Relaxed structures: R-3m TlBiS2(0001) on R-3m Sb2Te2Se(0001)

2 cells of TlBiS2(0001) on 2 of Sb2Te2Se(0001), with [11-20] along [1-210]; the film is strained by +2.4% and +2.4% in the plane and −2.7% along its normal. The learned potential PET-MAD placed the film on the substrate, for up to three pairs of terminations. DFT then relaxed up to 6 Å on each side of the interface, with the rest of the substrate held and the rest of the film rigid, and the same atoms of each slab alone.

The interface (6 Bi, 12 S, 12 Sb, 6 Se, 12 Te and 6 Tl atoms), relaxed in r2SCAN+rVV10:
54
Lattice="4.1991 0 0 0 7.273 0 0 0 64" pbc="T T F"
Te 2.104 3.635 6.519
Te 0.005 7.272 6.519
Sb 2.103 1.214 8.243
Sb 0.004 4.85 8.243
Se 0.006 2.427 10.039
Se 2.105 6.063 10.039
Sb 0 0 11.833
Sb 2.1 3.636 11.833
Te 2.1 1.212 13.567
Te 0 4.849 13.567
Te 0 2.424 16.676
Te 2.1 6.061 16.676
Sb 0 0 18.411
Sb 2.1 3.636 18.411
Se 2.1 1.212 20.192
Se 0 4.849 20.192
Sb 0 2.424 21.974
Sb 2.1 6.061 21.974
Te 0 0 23.708
Te 2.1 3.636 23.708
Te 2.1 1.212 26.817
Te 0 4.849 26.817
Sb 0 2.424 28.551
Sb 2.1 6.061 28.551
Se 2.096 3.608 30.338
Se 4.197 0.009 30.362
Sb 4.195 4.821 32.095
Sb 2.096 1.198 32.179
Te 4.196 2.452 33.901
Te 2.094 5.997 33.854
Tl 4.176 7.221 36.496
S 2.074 1.162 38.217
S 4.169 4.911 38.264
Bi 2.073 6.041 39.744
Bi 4.168 2.409 39.764
S 4.169 0.064 41.294
S 2.072 3.58 41.266
Tl 2.071 1.216 43.331
Tl 4.171 4.852 43.331
S 4.167 2.428 45.386
S 2.067 6.064 45.386
Bi 4.168 0.002 46.908
Bi 2.068 3.638 46.908
S 2.069 1.215 48.431
S 4.169 4.851 48.431
Tl 4.171 2.428 50.485
Tl 2.071 6.064 50.485
S 4.168 7.153 52.537
S 2.068 3.748 52.59
Bi 2.068 1.218 54.095
Bi 4.164 4.878 54.078
S 4.169 2.307 55.565
S 2.07 6.189 55.637
Tl 4.174 0.07 57.457

The strained slab of R-3m TlBiS2(0001) alone (6 Bi, 12 S and 6 Tl atoms), relaxed in r2SCAN+rVV10:
24
Lattice="4.1991 0 0 0 7.273 0 0 0 34.56" pbc="T T F"
Tl 4.163 7.186 6.79
S 2.062 1.099 8.548
S 4.161 4.944 8.619
Bi 4.162 2.38 10.128
Bi 2.062 6.04 10.092
S 4.162 0.078 11.643
S 2.062 3.539 11.602
Tl 2.064 1.201 13.701
Tl 4.163 4.838 13.701
S 4.159 2.414 15.756
S 2.06 6.05 15.756
Bi 2.061 3.624 17.279
Bi 4.161 7.261 17.279
S 2.062 1.201 18.801
S 4.162 4.837 18.801
Tl 4.163 2.414 20.855
Tl 2.064 6.05 20.855
S 4.161 7.138 22.907
S 2.061 3.734 22.96
Bi 4.157 4.863 24.448
Bi 2.061 1.204 24.465
S 4.162 2.293 25.935
S 2.063 6.175 26.007
Tl 4.167 0.056 27.827
